Relaxed structures from a DFT study of an O vacancy near the interface of amorphous HfO2 on amorphous InGa3Zn2O8

They can include metastable forms and reference structures, such as a clean host or a free molecule. Learned potentials proposed many of the starting structures, and made any amorphous part.

A periodic cell (Ga30Hf40In10O159Zn20, charge +2), relaxed in r2SCAN:
259
Lattice="11 0 0 0 11 0 0 0 25.96" pbc="T T T"
Ga 0.935 5.002 0.11
O 0.623 1.345 0.306
Ga 1.776 9.242 0.505
O 0.692 7.781 0.61
O 4.19 10.982 0.631
O 4.544 5.737 0.739
O 3.463 8.446 0.876
Zn 4.736 1.871 0.965
In 9.722 2.522 1.049
O 10.237 5.666 1.07
O 7.659 9.979 1.303
Zn 7.258 0.886 1.681
O 1.841 5.47 1.696
O 7.188 5.845 1.724
Zn 7.042 7.952 1.77
In 9.738 9.936 1.806
O 0.969 10.297 1.845
O 9.128 7.805 1.891
Ga 1.362 1.274 2.082
O 3.119 2.008 2.147
O 6.198 2.591 2.128
Zn 5.712 4.546 2.142
Ga 4.469 9.768 2.061
Ga 0.529 6.711 2.305
O 9.324 0.923 2.445
O 0.543 2.997 2.389
In 3.479 6.75 2.45
O 8.845 3.652 2.608
Ga 8.864 5.492 2.578
Zn 2.621 3.811 2.7
O 5.219 8.078 2.836
O 5.73 0.049 2.946
O 1.688 7.876 3.081
O 4.224 4.887 3.373
O 3.306 10.163 3.431
O 10.555 5.804 3.609
Zn 4.023 1.001 3.688
Zn 7.511 2.761 3.674
Ga 1.486 9.666 3.691
Ga 0.164 4.049 3.9
O 10.201 9.609 3.909
O 1.133 0.695 4.003
O 8.121 6.138 4.226
Ga 6.725 10.654 4.426
In 10.06 0.819 4.5
O 1.891 4.271 4.546
In 9.075 7.953 4.505
O 7.12 8.888 4.585
Ga 5.444 7.9 4.692
O 3.438 6.903 4.836
O 7.985 1.003 4.897
O 10.236 2.962 5.048
O 6.536 3.619 5.04
Ga 3.455 5.058 5.16
O 3.653 1.954 5.254
Ga 7.197 5.218 5.526
O 1.575 9.297 5.541
O 5.885 6.465 5.704
O 5.863 0.226 5.942
In 1.876 1.21 6.005
Ga 2.744 8.035 6.101
Zn 5.035 2.903 6.163
O 4.563 8.702 6.294
O 10.802 0.316 6.511
O 9.741 7.901 6.456
Zn 0.027 9.308 6.716
Ga 7.439 1.084 6.766
Ga 10.441 3.4 6.824
O 4.065 4.539 6.827
Ga 4.73 10.381 7.096
O 7.947 5.189 7.225
O 1.042 2.619 7.316
O 10.536 5.151 7.297
Zn 5.645 7.244 7.411
O 3.009 10.987 7.372
O 6.308 2.326 7.538
O 9.083 2.306 7.563
Ga 9.111 6.621 7.626
O 2.022 7.472 7.694
O 8.332 10.743 7.751
Ga 9.939 0.628 8.205
O 7.401 7.651 8.218
Zn 0.917 5.911 8.281
O 5.796 10.425 8.569
In 7.684 3.612 8.659
O 0.377 9.871 8.656
Ga 4.201 4.679 8.773
Ga 7.441 9.429 8.846
O 4.538 6.673 8.874
Ga 2.201 10.356 8.916
Zn 1.771 2.671 9.019
O 3.772 2.875 9.126
Zn 5.472 1.528 9.158
O 10.197 6.928 9.201
Ga 2.846 7.414 9.437
O 6.012 4.644 9.553
O 2.363 5.49 9.581
O 3.475 9.195 9.569
O 1.958 0.795 9.986
O 9.917 1.028 10.041
Ga 10.708 8.729 10.019
O 7.175 2.057 10.072
O 8.933 9.362 10.126
In 6.324 6.659 10.182
O 8.856 4.182 10.427
O 6.416 8.855 10.473
O 1.335 7.884 10.581
Ga 9.549 5.893 10.668
Ga 4.855 9.892 10.707
O 4.844 0.711 10.764
O 1.135 3.168 10.758
Ga 8.303 0.934 11.001
Zn 0.495 0.488 11.163
In 3.341 2.027 11.193
O 8.147 6.887 11.18
Ga 1.85 4.842 11.4
Zn 7.229 3.478 11.547
O 3.556 4.066 11.645
O 10.977 5.356 11.67
Ga 7.942 8.823 11.687
O 5.1 6.719 11.872
O 0.089 9.646 11.85
In 10.278 3.15 11.993
O 7.676 10.699 12.212
O 4.505 9.389 12.421
O 8.372 2.11 12.489
Ga 4.743 5.092 12.507
Ga 1.152 8.091 12.486
O 2.112 6.38 12.792
O 0.033 1.323 12.867
O 2.876 1.013 12.956
O 6.221 4.114 12.971
Zn 5.695 8.082 13.219
O 1.325 3.799 13.317
O 10.592 7.467 13.4
O 7.596 8.273 13.388
Zn 10.38 10.418 13.48
Zn 3.456 10.264 13.662
O 9.726 4.208 13.783
Hf 0.239 5.573 13.832
Hf 7.426 0.815 14.082
Hf 1.623 2.042 14.086
O 2.119 8.657 14.076
O 4.279 5.271 14.347
Zn 8.936 7.537 14.547
O 5.75 2.028 14.708
Hf 3.186 6.96 14.7
O 8.907 10.678 14.745
Hf 5.684 4.02 15.031
O 4.928 7.975 15.001
O 0.457 10.677 15.105
O 8.514 2.146 15.328
O 1.647 5.721 15.32
O 6.123 10.627 15.308
O 3.094 2.529 15.52
O 7.278 5.081 15.57
O 10.051 5.98 15.587
O 3.28 10.631 15.563
Hf 9.085 4.121 15.747
O 0.515 2.079 15.791
Hf 9.954 0.827 16.119
Hf 4.623 1.006 16.119
O 7.975 7.927 16.193
Hf 1.582 9.452 16.184
Hf 6.182 8.875 16.462
O 2.707 7.669 16.619
O 10.991 8.109 16.763
O 5.413 3.916 17.031
O 10.94 4.083 16.993
Hf 0.644 6.186 17.02
Hf 1.847 2.948 17.17
O 5.954 1.171 17.645
O 5.472 7.183 17.552
O 10.119 10.387 17.561
O 8.424 4.282 17.681
Hf 6.839 5.639 17.781
Hf 9.155 8.5 17.802
O 3.496 1.849 17.924
O 9.528 1.831 17.903
O 2.172 4.826 17.959
O 4.97 9.687 18.028
O 7.507 9.704 17.967
O 2.214 10.049 17.951
Hf 3.675 8.095 18.446
O 1.045 1.707 18.604
O 8.233 6.845 18.692
Hf 5.301 2.82 18.787
Hf 10.018 3.657 18.842
O 10.738 5.783 18.857
O 1.66 7.539 19.047
Hf 10.12 0.444 19.287
Hf 6.428 10.927 19.261
Hf 2.651 0.471 19.365
O 6.064 4.771 19.402
O 3.844 6.445 19.674
O 10.124 8.451 19.673
O 6.934 2.065 19.805
Hf 1.805 5.626 19.834
O 4.62 0.89 20.037
O 0.726 3.921 20.218
O 8.835 4.52 20.233
O 3.219 9.364 20.217
O 8.425 10.791 20.205
O 0.764 10.723 20.264
O 4.215 3.398 20.416
Hf 9.466 6.481 20.431
O 9.847 2.123 20.508
Hf 0.985 8.72 20.625
O 6.175 9.746 21.043
Hf 4.795 5.272 21.114
O 2.331 1.643 21.183
Hf 7.681 3.204 21.288
O 0.423 6.688 21.269
O 8.045 7.672 21.312
Hf 0.56 2.451 21.534
O 2.688 5.425 21.68
Hf 8.11 9.588 21.836
Hf 4.38 8.997 21.902
Hf 4.236 1.965 21.968
O 6.668 4.854 21.967
O 5.313 7.135 22.024
O 2.245 8.254 22.302
O 10.477 9.244 22.305
O 9.131 5.719 22.437
O 6.269 2.087 22.501
O 4.166 10.93 22.533
O 4.281 3.907 22.885
Hf 7.244 6.634 22.919
O 8.717 2.88 23.009
Hf 1.687 6.482 22.988
O 0.521 3.712 23.108
O 0.331 1.12 23.255
O 7.283 8.66 23.537
O 8.665 10.818 23.49
Hf 9.612 4.49 23.939
Hf 10.66 10.36 23.857
O 4.282 8.898 24.029
O 3.129 1.686 24.086
Hf 7.141 2.154 24.394
O 3.154 6.3 24.359
O 5.821 5.904 24.463
Hf 3.86 10.825 24.549
O 0.217 6.087 24.557
O 6.02 0.27 24.681
Hf 1.273 2.317 24.659
Hf 4.214 4.441 24.749
O 8.487 6.367 24.734
O 1.731 10.096 24.829
Hf 7.47 9.979 25.146
O 8.095 3.81 25.229
O 5.463 2.964 25.394
O 2.357 3.918 25.433
Hf 4.646 7.415 25.353
O 10.741 3.605 25.517
O 9.691 9.35 25.477
O 8.238 1.173 25.845
Zn 7.124 5.341 25.845
Hf 9.86 7.296 25.861
O 6.314 8.354 25.938

A periodic cell (Ga30Hf40In10O159Zn20, charge +2), relaxed in r2SCAN:
259
Lattice="11 0 0 0 11 0 0 0 25.96" pbc="T T T"
O 6.323 8.364 0.011
O 0.725 1.38 0.357
O 0.857 7.585 0.441
Ga 1.777 9.195 0.493
O 4.172 10.969 0.624
O 4.548 5.726 0.707
O 3.47 8.431 0.909
Zn 4.74 1.842 0.99
In 9.838 2.574 1.121
O 10.121 5.71 1.157
O 7.647 10.029 1.302
Zn 7.292 0.95 1.65
O 1.909 5.497 1.68
O 7.172 5.883 1.742
Zn 7.077 7.998 1.806
In 9.738 9.984 1.799
O 0.951 10.236 1.813
O 9.179 7.905 1.938
Ga 1.41 1.256 2.113
O 6.196 2.599 2.125
Zn 5.709 4.557 2.138
Ga 4.46 9.777 2.068
O 3.151 2.005 2.188
Ga 0.486 6.57 2.322
O 9.342 0.951 2.446
O 0.574 2.981 2.465
In 3.469 6.788 2.53
O 8.809 3.627 2.63
Ga 8.836 5.454 2.602
Zn 2.614 3.821 2.665
O 5.226 8.091 2.856
O 5.706 0.054 2.957
O 1.582 7.847 3.035
O 4.232 4.899 3.369
O 3.264 10.131 3.418
Zn 4.008 0.967 3.723
Zn 7.48 2.741 3.693
O 10.558 5.742 3.688
Ga 1.429 9.629 3.684
O 10.233 9.645 3.932
O 1.139 0.671 3.995
Ga 0.198 4.017 3.976
O 8.112 6.154 4.224
Ga 6.739 10.663 4.409
In 10.066 0.822 4.507
In 9.13 7.949 4.463
O 1.935 4.245 4.555
O 7.168 8.899 4.554
Ga 5.506 7.927 4.699
O 3.395 6.894 4.829
O 7.988 1.01 4.896
O 6.515 3.625 5.048
O 10.239 2.936 5.088
Ga 3.481 5.055 5.164
O 3.661 1.897 5.303
Ga 7.193 5.22 5.522
O 1.574 9.285 5.54
O 5.868 6.46 5.692
O 5.888 0.193 5.947
In 1.87 1.165 6.021
Ga 2.75 8.035 6.106
Zn 5.028 2.892 6.18
O 4.577 8.693 6.283
O 9.75 7.881 6.436
O 10.807 0.303 6.519
Zn 0.025 9.294 6.716
Ga 7.447 1.066 6.772
O 4.08 4.538 6.837
Ga 10.447 3.377 6.861
Ga 4.739 10.37 7.098
O 7.948 5.183 7.218
O 1.052 2.595 7.326
O 10.541 5.132 7.316
Zn 5.647 7.226 7.411
O 3.012 10.947 7.382
O 6.314 2.309 7.539
O 9.084 2.286 7.582
Ga 9.116 6.612 7.615
O 2.037 7.468 7.703
O 8.341 10.724 7.753
Ga 9.947 0.606 8.217
O 7.404 7.642 8.213
Zn 0.925 5.91 8.283
O 5.799 10.414 8.574
In 7.685 3.604 8.655
O 0.379 9.862 8.66
Ga 4.207 4.67 8.782
Ga 7.446 9.416 8.849
O 4.548 6.663 8.88
Ga 2.206 10.333 8.931
Zn 1.786 2.655 9.024
O 3.785 2.864 9.131
Zn 5.478 1.516 9.162
O 10.2 6.926 9.194
Ga 2.855 7.401 9.447
O 6.02 4.634 9.562
O 2.372 5.481 9.586
O 3.482 9.18 9.591
O 1.97 0.781 9.99
O 9.92 1.017 10.048
Ga 10.711 8.72 10.022
O 7.18 2.049 10.071
O 8.938 9.353 10.128
In 6.331 6.651 10.188
O 8.861 4.177 10.421
O 6.425 8.846 10.477
O 1.336 7.875 10.582
Ga 9.556 5.888 10.66
Ga 4.865 9.884 10.716
O 4.856 0.704 10.774
O 1.138 3.157 10.757
Ga 8.306 0.931 11.006
Zn 0.502 0.484 11.163
In 3.35 2.015 11.201
O 8.155 6.879 11.181
Ga 1.854 4.826 11.405
Zn 7.222 3.476 11.536
O 3.563 4.056 11.647
O 10.982 5.349 11.665
Ga 7.951 8.817 11.692
O 5.097 6.718 11.872
O 0.096 9.643 11.854
In 10.272 3.152 11.988
O 7.687 10.693 12.216
O 4.523 9.39 12.432
O 8.363 2.113 12.489
Ga 4.741 5.092 12.51
Ga 1.157 8.087 12.487
O 2.12 6.376 12.794
O 0.018 1.324 12.857
O 2.862 0.997 12.953
O 6.231 4.128 12.965
Zn 5.704 8.074 13.224
O 1.331 3.793 13.31
O 10.598 7.461 13.395
O 7.604 8.264 13.391
Zn 10.387 10.418 13.481
Zn 3.463 10.26 13.665
O 9.734 4.207 13.785
Hf 0.247 5.57 13.829
Hf 7.427 0.818 14.082
Hf 1.604 2.029 14.078
O 2.12 8.658 14.075
O 4.289 5.272 14.353
Zn 8.939 7.521 14.55
O 5.747 2.036 14.7
Hf 3.191 6.963 14.702
O 8.918 10.686 14.745
Hf 5.71 4.03 15.023
O 4.933 7.978 15.004
O 0.486 10.721 15.096
O 8.502 2.152 15.329
O 1.653 5.722 15.321
O 6.13 10.636 15.306
O 3.075 2.507 15.511
O 7.3 5.091 15.568
O 10.057 5.988 15.583
O 3.299 10.621 15.568
O 0.48 2.128 15.771
Hf 9.105 4.118 15.755
Hf 9.955 0.843 16.116
Hf 4.624 1.017 16.115
O 7.976 7.937 16.194
Hf 1.587 9.469 16.182
Hf 6.185 8.888 16.462
O 2.705 7.679 16.616
O 10.991 8.127 16.749
O 5.423 3.928 17.021
O 10.95 4.107 17.002
Hf 0.647 6.207 17.014
Hf 1.843 2.963 17.152
O 5.478 7.196 17.549
O 5.953 1.185 17.643
O 10.132 10.404 17.553
O 8.437 4.301 17.683
Hf 6.847 5.65 17.768
Hf 9.157 8.523 17.794
O 3.5 1.873 17.919
O 9.527 1.852 17.896
O 2.186 4.839 17.947
O 4.978 9.7 18.029
O 7.515 9.728 17.964
O 2.217 10.06 17.95
Hf 3.682 8.11 18.44
O 1.047 1.718 18.573
O 8.235 6.863 18.688
Hf 5.301 2.837 18.785
Hf 10.035 3.674 18.85
O 10.75 5.799 18.859
O 1.664 7.549 19.039
Hf 10.12 0.467 19.28
Hf 6.433 10.95 19.263
Hf 2.656 0.499 19.357
O 6.072 4.785 19.392
O 3.848 6.451 19.654
O 10.129 8.473 19.66
O 6.939 2.082 19.798
Hf 1.82 5.628 19.808
O 4.62 0.914 20.035
O 0.747 3.93 20.218
O 8.844 4.537 20.232
O 3.229 9.381 20.208
O 0.77 10.748 20.249
O 8.431 10.813 20.208
O 4.212 3.424 20.416
Hf 9.447 6.501 20.421
O 9.866 2.142 20.499
Hf 0.985 8.755 20.596
Hf 4.812 5.294 21.102
O 6.179 9.781 21.051
O 2.326 1.665 21.171
O 0.405 6.711 21.247
Hf 7.685 3.223 21.287
O 8.044 7.712 21.305
Hf 0.559 2.469 21.564
O 2.702 5.473 21.681
Hf 4.388 9.025 21.896
Hf 8.117 9.622 21.85
Hf 4.221 1.992 21.978
O 6.677 4.882 21.953
O 5.311 7.161 22.003
O 2.238 8.275 22.276
O 10.494 9.289 22.3
O 9.122 5.762 22.433
O 6.263 2.107 22.487
O 4.154 10.951 22.531
O 4.298 3.954 22.881
Hf 1.615 6.518 22.895
Hf 7.258 6.663 22.909
O 8.745 2.874 22.978
O 0.545 3.779 23.085
O 0.353 1.162 23.299
O 7.277 8.686 23.541
O 8.677 10.833 23.515
Hf 10.694 10.387 23.873
Hf 9.607 4.501 23.964
O 4.267 8.901 24.031
O 3.118 1.725 24.076
Hf 7.175 2.156 24.366
O 5.766 5.957 24.425
O 0.181 6.095 24.496
O 2.937 6.371 24.549
Hf 3.825 10.864 24.542
O 6.008 0.262 24.67
Hf 1.235 2.449 24.713
Hf 4.302 4.402 24.766
O 8.48 6.433 24.752
O 1.73 10.075 24.828
O 7.94 3.91 25.083
Hf 7.472 10.013 25.148
O 5.447 2.913 25.397
O 10.606 3.519 25.441
O 2.401 3.992 25.422
Hf 4.672 7.462 25.375
O 9.754 9.345 25.506
O 8.243 1.202 25.827
Ga 1.613 5.684 25.79
Zn 7.105 5.433 25.855
Hf 9.879 7.273 25.885

A periodic cell (Ga30Hf40In10O159Zn20, charge +2), relaxed in HSE06:
259
Lattice="11 0 0 0 11 0 0 0 25.96" pbc="T T T"
Ga 0.925 5.01 0.096
O 0.635 1.355 0.325
Ga 1.768 9.245 0.512
O 0.691 7.782 0.614
O 4.197 10.988 0.63
O 4.544 5.758 0.728
O 3.461 8.461 0.868
Zn 4.73 1.881 0.969
In 9.749 2.511 1.069
O 10.238 5.677 1.064
O 7.671 9.999 1.281
Zn 7.267 0.896 1.664
O 1.841 5.468 1.678
O 7.193 5.836 1.73
Zn 7.037 7.947 1.759
In 9.726 9.932 1.821
O 9.114 7.815 1.858
O 0.957 10.29 1.86
Ga 1.365 1.266 2.099
O 6.202 2.587 2.136
Ga 4.47 9.775 2.056
O 3.115 2.008 2.159
Zn 5.723 4.545 2.164
Ga 0.539 6.702 2.3
O 0.549 2.983 2.41
In 3.482 6.751 2.422
O 9.336 0.919 2.456
O 8.854 3.654 2.6
Ga 8.876 5.495 2.576
Zn 2.609 3.816 2.696
O 5.206 8.081 2.831
O 5.73 0.046 2.944
O 1.706 7.867 3.065
O 4.212 4.905 3.361
O 3.307 10.168 3.422
O 10.568 5.788 3.591
Zn 4.02 1.005 3.691
Zn 7.526 2.763 3.678
Ga 1.507 9.655 3.687
Ga 0.166 4.043 3.908
O 10.152 9.603 3.913
O 1.129 0.678 4.022
O 8.15 6.147 4.232
Ga 6.718 10.658 4.423
In 10.06 0.806 4.509
O 1.893 4.279 4.545
In 9.034 7.977 4.546
O 7.092 8.891 4.582
Ga 5.415 7.896 4.688
O 3.45 6.912 4.842
O 7.986 0.993 4.904
O 6.54 3.643 5.024
O 10.25 2.951 5.055
Ga 3.449 5.071 5.15
O 3.653 1.939 5.271
Ga 7.208 5.231 5.526
O 1.558 9.265 5.526
O 5.903 6.48 5.7
O 5.859 0.223 5.939
In 1.875 1.215 6.012
Ga 2.744 8.034 6.106
Zn 5.041 2.917 6.156
O 4.555 8.705 6.292
O 10.793 0.312 6.52
O 9.731 7.903 6.471
Zn 0.032 9.307 6.728
Ga 7.424 1.073 6.765
Ga 10.445 3.398 6.829
O 4.065 4.549 6.813
Ga 4.726 10.38 7.091
O 7.958 5.188 7.222
O 1.036 2.601 7.324
O 10.543 5.145 7.3
Zn 5.649 7.247 7.41
O 2.999 10.97 7.363
O 6.316 2.328 7.533
O 9.083 2.32 7.57
Ga 9.114 6.615 7.635
O 2.032 7.466 7.695
O 8.322 10.749 7.753
Ga 9.918 0.647 8.194
O 7.4 7.652 8.218
Zn 0.914 5.922 8.287
O 5.797 10.422 8.555
In 7.681 3.617 8.662
O 0.399 9.852 8.664
Ga 4.206 4.689 8.761
Ga 7.441 9.423 8.843
O 4.537 6.68 8.877
Ga 2.207 10.359 8.92
Zn 1.784 2.67 9.024
O 3.777 2.891 9.133
Zn 5.482 1.536 9.162
O 10.194 6.918 9.208
Ga 2.846 7.415 9.436
O 6.015 4.666 9.521
O 2.369 5.49 9.583
O 3.469 9.197 9.582
O 1.968 0.8 9.987
O 9.908 1.009 10.028
Ga 10.716 8.726 10.02
O 7.175 2.074 10.08
O 8.938 9.348 10.119
In 6.317 6.66 10.186
O 8.852 4.186 10.428
O 6.415 8.858 10.466
O 1.337 7.871 10.584
Ga 9.544 5.89 10.675
Ga 4.855 9.89 10.709
O 4.835 0.707 10.75
O 1.117 3.176 10.755
Ga 8.307 0.953 11.001
Zn 0.488 0.488 11.146
In 3.35 2.022 11.193
O 8.139 6.887 11.163
Ga 1.846 4.838 11.393
Zn 7.262 3.492 11.571
O 3.542 4.051 11.662
O 10.973 5.357 11.676
Ga 7.941 8.832 11.671
O 0.101 9.639 11.844
O 5.111 6.696 11.877
In 10.299 3.156 12.018
O 7.682 10.714 12.203
O 4.52 9.39 12.419
O 8.401 2.114 12.487
Ga 4.734 5.077 12.515
Ga 1.154 8.079 12.486
O 2.112 6.372 12.795
O 0.057 1.322 12.861
O 2.89 1.021 12.954
O 6.206 4.097 12.976
Zn 5.705 8.076 13.215
O 1.316 3.794 13.323
O 10.602 7.463 13.404
O 7.606 8.28 13.365
Zn 10.415 10.429 13.48
Zn 3.457 10.26 13.655
O 9.729 4.214 13.786
Hf 0.248 5.573 13.834
Hf 7.438 0.807 14.088
Hf 1.637 2.041 14.086
O 2.125 8.649 14.072
O 4.287 5.268 14.353
Zn 8.939 7.55 14.536
O 5.766 2.024 14.724
Hf 3.194 6.959 14.703
O 8.927 10.686 14.736
Hf 5.689 4.015 15.04
O 4.939 7.966 15
O 0.472 10.675 15.118
O 8.531 2.139 15.328
O 1.654 5.73 15.322
O 6.138 10.626 15.314
O 3.103 2.521 15.523
O 7.283 5.065 15.579
O 10.063 5.968 15.589
O 3.291 10.627 15.56
O 0.527 2.079 15.787
Hf 9.095 4.115 15.75
Hf 9.969 0.824 16.119
Hf 4.634 0.996 16.123
O 7.992 7.94 16.189
Hf 1.599 9.444 16.189
Hf 6.191 8.865 16.469
O 2.726 7.673 16.616
O 0.004 8.1 16.772
O 5.426 3.916 17.042
O 10.946 4.073 16.996
Hf 0.641 6.171 17.018
Hf 1.854 2.94 17.17
O 5.492 7.175 17.554
O 10.116 10.383 17.559
O 5.955 1.163 17.654
O 8.437 4.279 17.682
Hf 6.844 5.619 17.791
Hf 9.162 8.496 17.802
O 3.504 1.847 17.922
O 9.546 1.828 17.901
O 2.167 4.821 17.955
O 4.981 9.673 18.029
O 7.51 9.691 17.972
O 2.234 10.037 17.953
Hf 3.683 8.088 18.449
O 1.06 1.69 18.594
O 8.245 6.837 18.689
Hf 5.304 2.808 18.794
Hf 10.029 3.652 18.847
O 10.751 5.774 18.865
O 1.674 7.533 19.053
Hf 10.131 0.442 19.282
Hf 6.434 10.918 19.262
Hf 2.655 0.466 19.364
O 6.08 4.749 19.415
O 3.848 6.425 19.662
O 10.132 8.439 19.672
O 6.933 2.057 19.816
Hf 1.808 5.62 19.831
O 4.62 0.891 20.036
O 0.738 3.911 20.218
O 8.848 4.511 20.238
O 3.234 9.354 20.218
O 8.436 10.784 20.198
O 0.775 10.711 20.253
O 4.222 3.398 20.421
Hf 9.468 6.48 20.427
O 9.876 2.113 20.497
Hf 0.99 8.712 20.622
O 6.186 9.754 21.045
Hf 4.79 5.274 21.117
O 2.334 1.638 21.182
Hf 7.66 3.224 21.287
O 0.428 6.687 21.269
O 8.056 7.677 21.315
Hf 0.568 2.449 21.539
O 2.689 5.435 21.677
Hf 8.127 9.591 21.836
Hf 4.394 9.01 21.901
Hf 4.236 1.968 21.967
O 6.659 4.87 21.971
O 5.311 7.144 22.013
O 2.24 8.261 22.3
O 10.476 9.253 22.3
O 9.122 5.722 22.434
O 6.263 2.108 22.508
O 4.176 10.941 22.54
O 4.272 3.91 22.885
Hf 7.243 6.647 22.915
O 8.71 2.889 22.991
Hf 1.69 6.491 22.984
O 0.514 3.703 23.116
O 0.336 1.122 23.265
O 7.281 8.672 23.528
O 8.675 10.812 23.494
Hf 9.608 4.494 23.93
Hf 10.67 10.359 23.855
O 4.281 8.912 24.024
O 3.12 1.684 24.093
Hf 7.136 2.18 24.396
O 3.154 6.312 24.357
O 5.814 5.924 24.457
O 0.221 6.089 24.551
Hf 3.866 10.835 24.552
O 6.031 0.286 24.69
Hf 1.269 2.323 24.668
Hf 4.21 4.459 24.743
O 8.491 6.394 24.727
O 1.73 10.1 24.841
Hf 7.477 9.986 25.135
O 8.069 3.849 25.18
Hf 4.644 7.43 25.346
O 5.451 2.983 25.401
O 2.349 3.931 25.418
O 10.727 3.606 25.524
O 9.702 9.358 25.469
O 8.25 1.224 25.847
Zn 7.127 5.375 25.838
Hf 9.86 7.308 25.863
O 6.312 8.366 25.936
